Relaxed surfaces of CaHfN2 (R-3m)

Miller indices refer to the conventional cell with roughly a = 3.3 Å, c = 16.5 Å. A slab's termination, or an adsorbate's site, needn't be the most stable one. Unless it was free, the lattice is the bulk crystal's, which may come from another functional.

A (10-14) slab (7 Ca, 7 Hf and 14 N atoms), relaxed in r2SCAN:
28
Lattice="3.2792 0 0 0 6.745 0 0 0 29.3531" pbc="T T F"
Ca 1.64 1.945 7.497
N 0 3.863 7.614
N 0 0.106 7.783
Hf 1.64 5.285 7.79
N 1.64 5.403 9.86
Hf 0 0.243 9.95
Ca 0 3.528 9.985
N 1.64 1.696 10.085
N 0 0.266 12.213
Hf 1.64 1.775 12.34
Ca 1.64 5.157 12.314
N 0 3.294 12.448
N 1.64 1.856 14.56
Ca 0 0 14.677
Hf 0 3.373 14.677
N 1.64 4.889 14.793
N 0 3.451 16.905
Ca 1.64 1.588 17.04
Hf 1.64 4.97 17.013
N 0 6.479 17.141
N 1.64 5.049 19.268
Ca 0 3.217 19.368
Hf 0 6.502 19.403
N 1.64 1.342 19.493
Hf 1.64 1.46 21.563
N 0 6.639 21.571
N 0 2.882 21.739
Ca 1.64 4.8 21.856
